Relaxed structures from a DFT study of interstitial H in amorphous In-Ga-Zn oxide (In:Ga:Zn = 2:1:2)

They can include metastable forms and reference structures, such as a clean host or a free molecule. Learned potentials proposed many of the starting structures, and made any amorphous part.

A periodic cell (Ga14HIn28O91Zn28, charge -1), relaxed in r2SCAN:
162
Lattice="12.7228 0 0 0 12.7228 0 0 0 12.7228" pbc="T T T"
O 4.941 9.002 0.108
Ga 4.609 10.863 0.198
Zn 8.895 0.911 0.299
In 8.144 3.761 0.425
Zn 0.823 6.744 0.391
Ga 1.881 12.564 0.355
O 5.32 0.999 0.456
O 12.55 2.614 0.524
O 3.363 3.817 0.487
O 7.774 9.162 0.531
In 8.607 7.002 0.6
Ga 1.672 2.829 0.693
Zn 1.33 9.621 0.746
O 2.871 11.035 0.669
O 7.926 12.06 0.894
O 12.354 8.212 1.125
Ga 11.384 12.311 1.08
H 4.059 6.61 1.194
O 6.229 4.221 1.266
O 9.398 5.133 1.269
O 10.507 10.631 1.25
O 2.387 1.253 1.401
Ga 8.646 10.523 1.45
O 0.429 11.996 1.385
O 6.639 6.822 1.465
In 4.799 2.726 1.56
O 7.892 2.05 1.734
Zn 3.057 5.273 1.888
O 10.438 0.892 1.962
In 5.902 8.759 1.995
O 5.343 10.982 1.952
In 6.4 0.196 2.075
O 1.736 6.687 2.085
Zn 11.674 2.484 2.212
O 1.606 3.874 2.317
O 9.642 7.643 2.397
Ga 11.479 7.868 2.683
O 1.735 9.599 2.735
Zn 3.535 10.725 2.915
Zn 1.202 0.154 2.987
Ga 2.508 7.951 3.121
In 9.838 5.398 3.247
O 5.071 1.603 3.29
In 6.205 5.742 3.29
O 8.677 10.303 3.292
O 4.27 4.885 3.382
O 4.182 8.731 3.36
In 8.989 1.815 3.503
O 11.711 6.256 3.515
O 10.539 3.396 3.576
O 0.235 1.763 3.656
O 6.772 8.026 3.771
Zn 10.56 10.861 3.818
O 7.435 0.292 3.902
Zn 8.646 8.343 3.937
O 12.208 11.871 3.934
Ga 1.386 3.21 3.959
O 11.672 9.154 3.993
O 2.732 12.123 3.979
O 8.002 5.251 4.184
Zn 0.65 10.338 4.153
Zn 3.574 1.081 4.534
O 2.145 7.146 4.794
Zn 0.324 6.224 4.87
Zn 6.26 1.613 4.962
Zn 3.464 5.57 5.028
In 7.807 11.326 5.038
O 9.968 1.016 5.133
O 5.853 10.603 5.098
O 2.535 2.561 5.233
O 0.468 4.323 5.17
In 11.968 0.75 5.252
In 5.477 8.492 5.345
O 7.762 2.682 5.437
Zn 11.352 3.62 5.406
O 5.281 6.33 5.396
O 9.417 7.625 5.532
O 9.738 10.628 5.647
O 4.917 0.726 6.04
Zn 8.274 4.501 5.983
In 11.075 8.769 6.007
O 0.866 10.083 6.06
In 4.365 11.327 6.348
O 12.589 7.349 6.449
In 1.868 8.361 6.546
Zn 8.858 1.608 6.64
O 10.122 4.482 6.552
O 3.846 9.152 6.621
O 12.301 2.3 6.825
O 2.791 5.159 6.861
O 8.021 12.494 6.852
In 1.439 3.458 6.991
Zn 8.236 7.32 6.959
O 11.839 12.391 7.012
In 5.5 5.324 7.2
O 6.683 8.533 7.173
O 2.893 12.295 7.375
O 7.546 5.597 7.556
In 9.965 11.46 7.588
In 0.995 11.558 7.591
O 5.232 3.374 7.71
In 4.189 1.454 7.918
O 10.762 9.536 7.893
O 5.409 11.044 8.234
O 9.887 1.9 8.263
Zn 12.631 6.66 8.263
Ga 6.922 12.115 8.312
Ga 11.695 1.155 8.432
O 0.031 4.73 8.36
O 2.434 2.455 8.543
In 10.677 3.901 8.456
Ga 2.879 6.034 8.516
O 4.577 6.677 8.451
O 1.754 7.528 8.509
In 4.926 8.75 8.602
Zn 7.719 9.182 8.825
O 6.222 0.974 8.909
O 0.614 0.465 9.048
O 8.989 7.654 8.967
O 8.261 11.009 8.998
Zn 6.466 3.016 9.118
O 0.527 10.353 9.177
O 8.203 3.672 9.404
O 10.744 12.399 9.367
Ga 10.475 8.715 9.479
In 8.247 5.747 9.767
O 3.411 9.611 9.78
Zn 4.035 11.392 9.768
O 11.972 7.646 9.878
O 3.792 0.565 9.956
O 11.824 2.626 9.956
O 2.432 5.076 9.964
O 10.313 5.297 9.951
Ga 2.025 1.251 10.062
O 6.429 8.563 10.07
Zn 8.91 2.044 10.164
In 0.633 4.091 10.337
In 1.477 8.913 10.286
In 12.425 11.731 10.579
Zn 9.284 11.802 10.608
O 10.196 10.021 10.78
O 5.527 2.908 10.863
O 8.035 0.516 11.029
In 5.824 0.801 11.135
In 3.836 4.056 11.127
Ga 11.272 6.324 11.087
O 1.939 2.731 11.326
O 4.639 5.965 11.41
O 5.465 11.368 11.389
O 1.442 12.711 11.365
Zn 6.549 9.448 11.677
Zn 11.386 2.057 11.818
O 0.007 5.519 11.82
O 7.748 5.625 11.805
O 0.241 10.078 11.861
O 11.094 0.035 12.02
O 9.479 2.561 12.036
O 10.181 7.459 12.012
O 1.997 8.049 12.139
Zn 3.792 7.391 12.387
In 11.145 9.27 12.483
Zn 5.934 5.705 12.711

A periodic cell (Ga14HIn28O91Zn28, charge -1), relaxed in HSE06:
162
Lattice="12.7228 0 0 0 12.7228 0 0 0 12.7228" pbc="T T T"
O 4.933 9.02 0.119
Ga 4.601 10.876 0.218
Zn 8.877 0.916 0.309
Ga 1.851 12.548 0.343
In 8.168 3.769 0.429
Zn 0.808 6.755 0.383
O 5.346 0.986 0.463
O 12.555 2.625 0.526
O 3.374 3.787 0.513
O 7.761 9.161 0.542
In 8.608 7.011 0.591
Ga 1.675 2.816 0.711
Zn 1.312 9.624 0.742
O 2.857 11.036 0.655
O 7.919 12.059 0.918
O 12.339 8.22 1.126
Ga 11.364 12.295 1.054
O 6.253 4.202 1.208
H 4.092 6.671 1.241
O 10.486 10.619 1.212
O 9.405 5.15 1.251
O 2.351 1.225 1.394
O 0.403 11.978 1.371
In 4.856 2.719 1.532
O 6.653 6.819 1.478
Ga 8.636 10.516 1.456
O 7.908 2.064 1.747
O 10.435 0.875 1.949
Zn 3.072 5.25 1.911
In 5.871 8.739 1.991
O 5.331 10.986 1.963
In 6.398 0.182 2.09
O 1.758 6.68 2.061
Zn 11.667 2.462 2.208
O 1.618 3.856 2.332
O 9.635 7.646 2.392
Ga 11.465 7.88 2.684
O 1.724 9.585 2.735
Zn 3.515 10.721 2.918
Zn 1.184 0.157 2.966
Ga 2.51 7.945 3.109
In 9.843 5.394 3.218
O 5.081 1.613 3.275
In 6.22 5.791 3.321
O 8.68 10.311 3.298
O 4.31 4.938 3.396
O 4.174 8.738 3.363
In 8.987 1.818 3.507
O 11.691 6.274 3.525
O 10.526 3.402 3.555
O 0.217 1.76 3.667
O 6.747 8.033 3.772
Zn 10.56 10.858 3.838
O 7.44 0.292 3.904
Zn 8.629 8.344 3.923
O 12.209 11.867 3.943
Ga 1.375 3.196 3.967
O 11.659 9.151 4.009
O 2.717 12.135 3.954
O 8.019 5.266 4.168
Zn 0.649 10.335 4.164
Zn 3.58 1.072 4.528
O 2.143 7.154 4.788
Zn 0.319 6.222 4.872
Zn 6.26 1.619 4.961
Zn 3.483 5.601 5.045
In 7.812 11.34 5.046
O 9.99 1.054 5.128
O 5.875 10.601 5.137
O 2.524 2.549 5.23
O 0.465 4.318 5.168
In 11.972 0.736 5.257
O 7.772 2.683 5.428
Zn 11.35 3.605 5.385
O 5.3 6.343 5.436
In 5.486 8.5 5.365
O 9.379 7.648 5.54
O 9.726 10.64 5.656
O 4.916 0.722 6.043
Zn 8.296 4.503 5.969
In 11.045 8.743 6.003
O 0.931 10.098 6.062
O 12.588 7.369 6.44
In 4.391 11.319 6.382
In 1.879 8.363 6.538
Zn 8.874 1.616 6.643
O 10.14 4.469 6.553
O 3.858 9.143 6.63
O 12.311 2.294 6.825
O 2.776 5.156 6.857
O 8.037 12.506 6.858
In 1.449 3.448 6.981
Zn 8.221 7.321 6.985
O 11.852 12.384 7.008
In 5.517 5.321 7.221
O 6.667 8.526 7.193
O 2.905 12.283 7.367
O 7.554 5.582 7.555
In 9.979 11.448 7.589
In 1.011 11.559 7.591
O 5.22 3.376 7.699
In 4.186 1.446 7.916
O 10.753 9.521 7.878
Zn 12.644 6.668 8.25
O 5.434 11.046 8.241
O 9.906 1.926 8.275
Ga 6.938 12.126 8.313
Ga 11.704 1.152 8.426
In 10.741 3.897 8.434
O 0.055 4.734 8.361
O 2.433 2.436 8.521
Ga 2.874 6.02 8.51
O 4.574 6.657 8.46
O 1.766 7.528 8.494
In 4.918 8.723 8.61
Zn 7.7 9.19 8.84
O 6.213 0.965 8.919
O 0.618 0.46 9.041
O 8.971 7.651 8.98
O 8.274 11.014 8.986
Zn 6.413 3.013 9.142
O 0.543 10.36 9.173
O 10.754 12.393 9.349
O 8.139 3.669 9.446
Ga 10.463 8.708 9.467
In 8.266 5.723 9.762
O 3.417 9.607 9.769
Zn 4.066 11.384 9.767
O 3.783 0.557 9.947
O 10.318 5.277 9.924
O 11.95 7.635 9.855
O 11.852 2.633 9.956
O 2.441 5.056 9.953
Ga 2.027 1.254 10.056
O 6.405 8.592 10.077
Zn 8.905 2.063 10.174
In 0.644 4.095 10.341
In 1.495 8.927 10.275
In 12.431 11.732 10.565
Zn 9.296 11.813 10.597
O 10.185 10.005 10.769
O 5.468 2.883 10.872
O 8.031 0.521 11.035
In 5.819 0.798 11.139
Ga 11.262 6.318 11.064
In 3.816 4.058 11.156
O 1.944 2.736 11.324
O 1.422 0.001 11.358
O 4.607 5.954 11.449
O 5.45 11.382 11.409
Zn 6.53 9.461 11.69
Zn 11.392 2.058 11.819
O 0 5.525 11.797
O 7.762 5.656 11.792
O 0.228 10.076 11.842
O 11.094 0.029 11.998
O 9.48 2.565 12.045
O 10.194 7.451 12.014
O 1.983 8.055 12.119
Zn 3.777 7.401 12.411
In 11.144 9.265 12.462
Zn 5.952 5.712 12.701

A periodic cell (Ga14HIn28O91Zn28, charge -1), relaxed in r2SCAN:
162
Lattice="12.7228 0 0 0 12.7228 0 0 0 12.7228" pbc="T T T"
O 4.948 9.205 0.132
Zn 8.905 0.916 0.304
In 8.017 3.725 0.331
Zn 1.043 6.736 0.323
Ga 4.737 11.183 0.288
O 5.195 0.644 0.419
Ga 1.904 12.667 0.442
O 12.502 2.39 0.453
In 8.565 7.027 0.523
O 7.814 9.198 0.505
Ga 1.541 2.913 0.618
O 3.188 3.948 0.683
O 5.972 3.908 0.706
Zn 1.431 9.669 0.692
O 2.947 11.166 0.734
O 7.955 12.065 0.9
O 12.444 8.108 1.111
Ga 11.397 12.351 1.098
O 9.222 5.124 1.212
O 10.565 10.625 1.305
O 2.468 1.443 1.376
In 4.563 2.451 1.402
O 6.613 6.857 1.39
O 0.451 12.082 1.44
Ga 8.688 10.529 1.455
O 7.842 2.035 1.746
O 2.238 6.575 1.88
O 10.429 0.891 2.011
In 5.911 8.803 1.968
In 6.49 0.235 2.142
O 5.434 11.02 2.051
Zn 11.731 2.55 2.211
O 0.859 3.903 2.246
H 0.971 4.868 2.238
Zn 3.629 5.219 2.195
O 9.663 7.633 2.353
Ga 11.509 7.857 2.658
O 1.718 9.544 2.682
Zn 3.551 10.716 2.893
Zn 1.149 0.107 3.115
In 9.801 5.439 3.147
Ga 2.525 7.915 3.087
O 5.046 1.556 3.26
In 6.136 5.816 3.308
O 8.691 10.3 3.298
O 10.484 3.47 3.433
O 11.747 6.224 3.447
O 4.176 8.755 3.358
In 9.025 1.857 3.497
O 0.286 1.792 3.642
O 3.056 4.23 3.794
O 6.765 8.042 3.756
Zn 10.586 10.865 3.781
Zn 8.652 8.317 3.906
O 7.531 0.319 3.973
O 11.675 9.152 3.965
O 12.228 11.881 4.025
O 2.73 12.076 3.978
Ga 1.484 3.253 4.053
Zn 0.66 10.299 4.131
O 7.996 5.371 4.178
Zn 3.543 1.063 4.578
O 2.001 7.173 4.738
Zn 6.246 1.627 4.976
Zn 0.168 6.14 4.975
Zn 3.232 5.569 5.127
O 5.869 10.58 5.133
In 7.815 11.295 5.057
O 10.162 1.473 5.221
O 0.361 4.241 5.231
In 12.095 0.819 5.323
Zn 11.199 3.507 5.321
In 5.436 8.476 5.313
O 7.736 2.712 5.43
O 5.062 6.314 5.366
O 2.221 2.171 5.467
O 9.428 7.725 5.544
O 9.785 10.716 5.643
Zn 8.274 4.538 5.933
O 4.917 0.692 6.031
In 11.098 8.856 6.016
O 0.776 10.061 6.069
In 4.362 11.306 6.349
O 10.116 4.513 6.53
O 12.531 7.35 6.475
In 1.82 8.347 6.517
O 3.808 9.128 6.632
Zn 8.834 1.67 6.674
Zn 8.25 7.319 6.939
O 8.044 12.515 6.87
O 12.234 2.33 7.024
O 2.659 5.139 6.952
O 11.824 12.416 7.035
In 1.374 3.4 7.065
In 5.465 5.3 7.146
O 6.653 8.489 7.16
O 2.875 12.255 7.358
O 7.513 5.606 7.509
O 5.16 3.334 7.575
In 9.952 11.481 7.621
In 0.968 11.573 7.587
In 4.1 1.41 7.899
O 10.763 9.563 7.931
O 5.39 10.989 8.248
O 9.82 1.944 8.337
Zn 12.609 6.675 8.278
Ga 6.9 12.104 8.311
In 10.768 3.892 8.389
O 0.048 4.765 8.411
Ga 11.678 1.161 8.505
O 4.575 6.604 8.499
O 1.743 7.545 8.497
O 2.417 2.446 8.646
Ga 2.846 6.024 8.561
In 4.942 8.685 8.552
O 6.146 0.959 8.858
Zn 7.689 9.157 8.858
O 8.982 7.656 8.961
O 8.235 10.993 9.009
O 0.61 0.434 9.102
Zn 6.28 3.041 9.088
O 0.575 10.388 9.202
O 10.728 12.407 9.398
O 7.98 3.675 9.501
Ga 10.452 8.722 9.509
In 8.237 5.725 9.716
Zn 4.072 11.235 9.85
O 10.309 5.262 9.93
O 11.973 7.654 9.904
O 3.735 0.411 9.96
O 11.842 2.62 9.964
O 3.505 9.37 10.002
Ga 2.034 1.231 10.12
Zn 8.821 2.063 10.13
O 2.413 5.138 10.052
O 6.385 8.556 10.113
In 1.371 8.868 10.262
In 0.647 4.079 10.351
Zn 9.265 11.807 10.645
In 12.426 11.752 10.619
O 5.234 2.839 10.758
O 10.195 10.013 10.827
O 7.966 0.516 10.996
In 5.766 0.788 11.05
Ga 11.273 6.282 11.095
In 3.787 4.193 11.312
O 5.524 11.351 11.338
O 1.964 2.775 11.387
O 1.384 0.072 11.47
O 7.676 5.699 11.728
O 4.406 6.16 11.68
Zn 3.944 8.003 11.674
Zn 6.571 9.571 11.673
Zn 11.304 2.018 11.758
O 0.027 5.508 11.843
O 0.231 10.118 11.896
O 9.422 2.547 12.01
O 10.206 7.445 12.009
O 11.006 12.714 12.039
O 2.027 8.146 12.105
In 11.182 9.238 12.529
Zn 5.907 5.758 12.676

A periodic cell (Ga14HIn28O91Zn28, charge -1), relaxed in HSE06:
162
Lattice="12.7228 0 0 0 12.7228 0 0 0 12.7228" pbc="T T T"
O 4.936 9.197 0.145
Zn 8.901 0.918 0.317
Zn 1.018 6.754 0.327
Ga 4.729 11.172 0.3
O 5.215 0.657 0.425
In 8.036 3.722 0.352
Ga 1.898 12.661 0.432
O 12.504 2.414 0.453
In 8.568 7.035 0.515
O 7.807 9.207 0.513
Ga 1.551 2.897 0.62
O 3.209 3.922 0.692
O 6 3.886 0.672
Zn 1.41 9.672 0.692
O 2.939 11.164 0.723
O 7.954 12.069 0.92
O 12.421 8.126 1.117
Ga 11.386 12.341 1.078
O 9.223 5.136 1.2
O 10.55 10.622 1.275
O 2.468 1.429 1.36
In 4.591 2.452 1.392
O 6.629 6.871 1.379
O 0.438 12.087 1.423
Ga 8.682 10.53 1.464
O 7.854 2.039 1.761
O 2.229 6.582 1.881
O 10.431 0.882 1.999
In 5.892 8.789 1.97
In 6.489 0.231 2.144
O 5.429 11.019 2.051
Zn 11.729 2.537 2.211
O 0.882 3.897 2.241
H 1.026 4.852 2.23
Zn 3.625 5.219 2.203
O 9.653 7.636 2.35
Ga 11.49 7.869 2.663
O 1.706 9.536 2.686
Zn 3.533 10.716 2.889
Zn 1.13 0.125 3.093
In 9.794 5.438 3.13
Ga 2.52 7.916 3.091
O 5.056 1.561 3.247
In 6.132 5.82 3.299
O 8.695 10.307 3.305
O 10.468 3.474 3.417
O 4.166 8.761 3.358
In 9.027 1.853 3.499
O 11.715 6.243 3.463
O 0.274 1.802 3.657
O 3.035 4.252 3.805
O 6.739 8.047 3.757
Zn 10.586 10.865 3.808
Zn 8.629 8.313 3.895
O 2.711 12.093 3.943
O 7.534 0.312 3.967
O 11.664 9.15 3.986
O 12.226 11.885 4.027
Ga 1.481 3.262 4.06
Zn 0.659 10.305 4.147
O 7.997 5.378 4.157
Zn 3.541 1.043 4.586
O 2.005 7.184 4.748
Zn 6.247 1.628 4.966
Zn 0.171 6.146 4.97
Zn 3.243 5.574 5.144
In 7.817 11.306 5.063
O 10.178 1.481 5.207
O 0.355 4.246 5.232
O 5.888 10.572 5.173
In 12.096 0.814 5.324
Zn 11.2 3.512 5.3
In 5.435 8.472 5.326
O 7.749 2.704 5.418
O 5.066 6.319 5.406
O 2.221 2.178 5.457
O 9.385 7.732 5.549
O 9.768 10.714 5.654
Zn 8.284 4.537 5.913
O 4.92 0.69 6.034
In 11.057 8.821 6.012
O 0.852 10.084 6.073
In 4.396 11.295 6.392
O 10.121 4.493 6.531
O 12.528 7.37 6.468
In 1.827 8.354 6.518
O 3.821 9.12 6.647
Zn 8.855 1.672 6.669
O 8.06 12.521 6.873
O 12.248 2.324 7.027
O 2.638 5.131 6.956
Zn 8.227 7.318 6.962
O 11.845 12.413 7.028
In 1.383 3.386 7.059
In 5.476 5.302 7.166
O 6.63 8.475 7.178
O 2.893 12.249 7.351
O 7.516 5.588 7.51
O 5.157 3.345 7.582
In 9.973 11.472 7.618
In 0.987 11.58 7.589
In 4.112 1.403 7.9
O 10.762 9.552 7.914
O 9.836 1.959 8.344
Zn 12.615 6.675 8.265
O 5.419 10.993 8.262
Ga 6.922 12.117 8.316
In 10.802 3.886 8.373
O 0.06 4.764 8.419
Ga 11.69 1.163 8.506
O 4.564 6.585 8.509
O 1.748 7.543 8.489
O 2.427 2.426 8.626
Ga 2.835 6.008 8.56
In 4.931 8.658 8.562
O 6.142 0.954 8.867
Zn 7.67 9.166 8.865
O 8.967 7.658 8.968
O 8.253 10.995 8.992
O 0.618 0.435 9.1
Zn 6.246 3.043 9.116
O 0.593 10.401 9.203
O 10.746 12.4 9.382
O 7.942 3.679 9.533
Ga 10.444 8.721 9.496
In 8.256 5.709 9.714
O 10.317 5.259 9.902
O 11.959 7.653 9.884
Zn 4.098 11.228 9.851
O 3.737 0.404 9.957
O 11.857 2.625 9.966
O 3.502 9.365 9.991
Ga 2.045 1.234 10.114
Zn 8.813 2.077 10.135
O 2.418 5.122 10.051
O 6.365 8.58 10.115
In 1.38 8.879 10.247
In 0.646 4.087 10.359
Zn 9.281 11.816 10.63
In 12.442 11.76 10.612
O 5.191 2.818 10.767
O 10.181 9.997 10.816
O 7.96 0.515 10.988
In 5.761 0.785 11.056
Ga 11.265 6.288 11.073
In 3.778 4.192 11.324
O 1.959 2.782 11.384
O 5.513 11.358 11.361
O 1.384 0.08 11.462
O 7.695 5.728 11.714
O 4.403 6.141 11.707
Zn 3.924 7.981 11.701
Zn 6.557 9.568 11.689
Zn 11.307 2.025 11.762
O 0.017 5.52 11.825
O 0.215 10.121 11.883
O 9.417 2.546 12.019
O 10.216 7.442 12.014
O 11.012 12.714 12.021
O 2.004 8.15 12.087
In 11.175 9.242 12.51
Zn 5.935 5.749 12.668

A periodic cell (Ga14In28O91Zn28), relaxed in r2SCAN:
161
Lattice="12.7228 0 0 0 12.7228 0 0 0 12.7228" pbc="T T T"
Zn 5.871 5.635 0.149
O 4.921 9.012 0.172
Ga 4.614 10.893 0.234
Zn 8.89 0.904 0.277
Zn 0.9 6.788 0.264
O 12.48 2.255 0.437
Ga 1.87 12.57 0.389
O 5.292 1.028 0.501
In 8.071 3.751 0.453
O 7.758 9.172 0.54
Ga 1.531 2.742 0.633
O 3.226 3.791 0.618
In 8.558 7.027 0.592
Zn 1.289 9.688 0.737
O 2.878 11.052 0.71
O 7.917 12.064 0.892
O 12.438 8.17 1.104
Ga 11.383 12.341 1.072
O 9.23 5.168 1.322
O 10.53 10.607 1.269
O 2.393 1.266 1.437
Ga 8.668 10.54 1.44
O 0.421 11.955 1.395
O 6.554 6.879 1.482
O 6.045 4.279 1.64
O 2.447 6.849 1.607
O 7.863 2.069 1.723
In 4.604 2.655 1.702
O 10.419 0.865 1.998
Zn 2.542 5.032 2.025
In 5.978 8.85 2.047
O 5.364 11.005 1.978
In 6.431 0.239 2.095
Zn 11.825 2.573 2.218
O 1 3.796 2.18
O 9.678 7.653 2.378
Ga 11.515 7.907 2.657
O 1.746 9.544 2.721
Zn 3.546 10.724 2.916
Zn 1.179 0.134 3.016
Ga 2.592 7.944 3.076
In 9.949 5.426 3.215
In 6.447 5.768 3.295
O 8.666 10.299 3.281
O 5.04 1.502 3.369
O 11.837 6.274 3.412
O 4.248 8.735 3.384
In 9.065 1.825 3.464
O 10.56 3.435 3.451
O 3.211 4.189 3.625
O 0.29 1.745 3.683
O 6.851 7.999 3.799
Zn 10.578 10.871 3.764
O 7.525 0.322 3.913
Ga 1.524 3.212 3.965
Zn 8.731 8.366 3.959
O 11.687 9.179 3.964
O 12.226 11.866 3.966
O 2.688 12.033 4.015
Zn 0.694 10.344 4.146
O 8.172 5.314 4.256
Zn 3.537 0.988 4.631
O 2.087 7.096 4.667
Zn 6.268 1.579 5.004
Zn 3.281 5.457 5.045
Zn 0.222 6.11 4.951
In 7.814 11.322 5.039
O 5.193 6.109 5.102
O 5.88 10.563 5.097
O 10.132 1.419 5.212
O 0.439 4.225 5.173
In 12.061 0.751 5.29
In 5.486 8.441 5.309
O 2.325 2.248 5.415
Zn 11.271 3.454 5.352
O 7.716 2.705 5.468
O 9.487 7.709 5.57
O 9.775 10.72 5.615
Zn 8.337 4.474 6.019
In 11.162 8.854 6.01
O 4.936 0.652 6.08
O 0.788 10.017 6.073
O 12.59 7.324 6.439
In 4.39 11.268 6.363
O 10.192 4.506 6.531
In 1.86 8.298 6.475
O 3.841 9.071 6.568
Zn 8.837 1.657 6.676
O 2.71 5.123 6.88
O 8.032 12.523 6.856
O 12.255 2.299 6.963
In 1.391 3.383 7.017
Zn 8.289 7.302 6.956
O 11.829 12.378 7.02
In 5.499 5.264 7.061
O 6.643 8.441 7.147
O 2.907 12.194 7.428
O 7.515 5.591 7.483
In 0.976 11.539 7.587
In 9.941 11.462 7.601
O 5.144 3.352 7.663
In 4.128 1.418 7.912
O 10.685 9.52 7.897
O 5.435 10.997 8.233
O 9.83 1.94 8.329
Zn 12.63 6.67 8.263
Ga 6.912 12.136 8.317
In 10.749 3.896 8.417
O 0.054 4.753 8.393
O 4.59 6.594 8.375
Ga 11.671 1.151 8.466
Ga 2.872 5.985 8.516
O 1.771 7.51 8.471
O 2.411 2.439 8.615
In 4.913 8.68 8.572
Zn 7.673 9.164 8.831
O 6.164 0.973 8.925
O 8.934 7.617 8.989
O 8.23 10.993 8.993
O 0.599 0.424 9.073
Zn 6.304 3.039 9.139
O 0.446 10.342 9.153
O 8.027 3.688 9.438
O 10.712 12.4 9.37
Ga 10.425 8.693 9.483
Zn 4.045 11.359 9.74
In 8.201 5.714 9.79
O 3.424 9.57 9.759
O 11.839 2.615 9.949
O 11.927 7.619 9.869
O 3.772 0.522 9.993
O 2.447 5.1 10.018
O 10.266 5.234 9.966
Ga 2.007 1.216 10.088
Zn 8.812 2.072 10.14
O 6.388 8.521 10.085
In 1.447 8.929 10.193
In 0.643 4.078 10.332
In 12.39 11.734 10.588
Zn 9.257 11.8 10.627
O 10.129 9.978 10.796
O 5.447 2.934 10.933
O 7.98 0.516 11.018
Ga 11.246 6.282 11.074
In 5.782 0.807 11.162
In 3.754 4.048 11.254
O 1.921 2.723 11.361
O 5.467 11.349 11.415
O 1.407 12.711 11.406
Zn 11.27 2.009 11.734
O 4.462 5.96 11.747
Zn 6.513 9.473 11.666
O 12.72 5.496 11.824
O 7.635 5.576 11.865
O 0.191 10.102 11.856
O 9.401 2.578 12.019
O 10.178 7.414 12.039
O 1.955 8.138 12.026
O 10.965 12.692 12.011
Zn 3.748 7.6 12.245
In 11.137 9.242 12.479
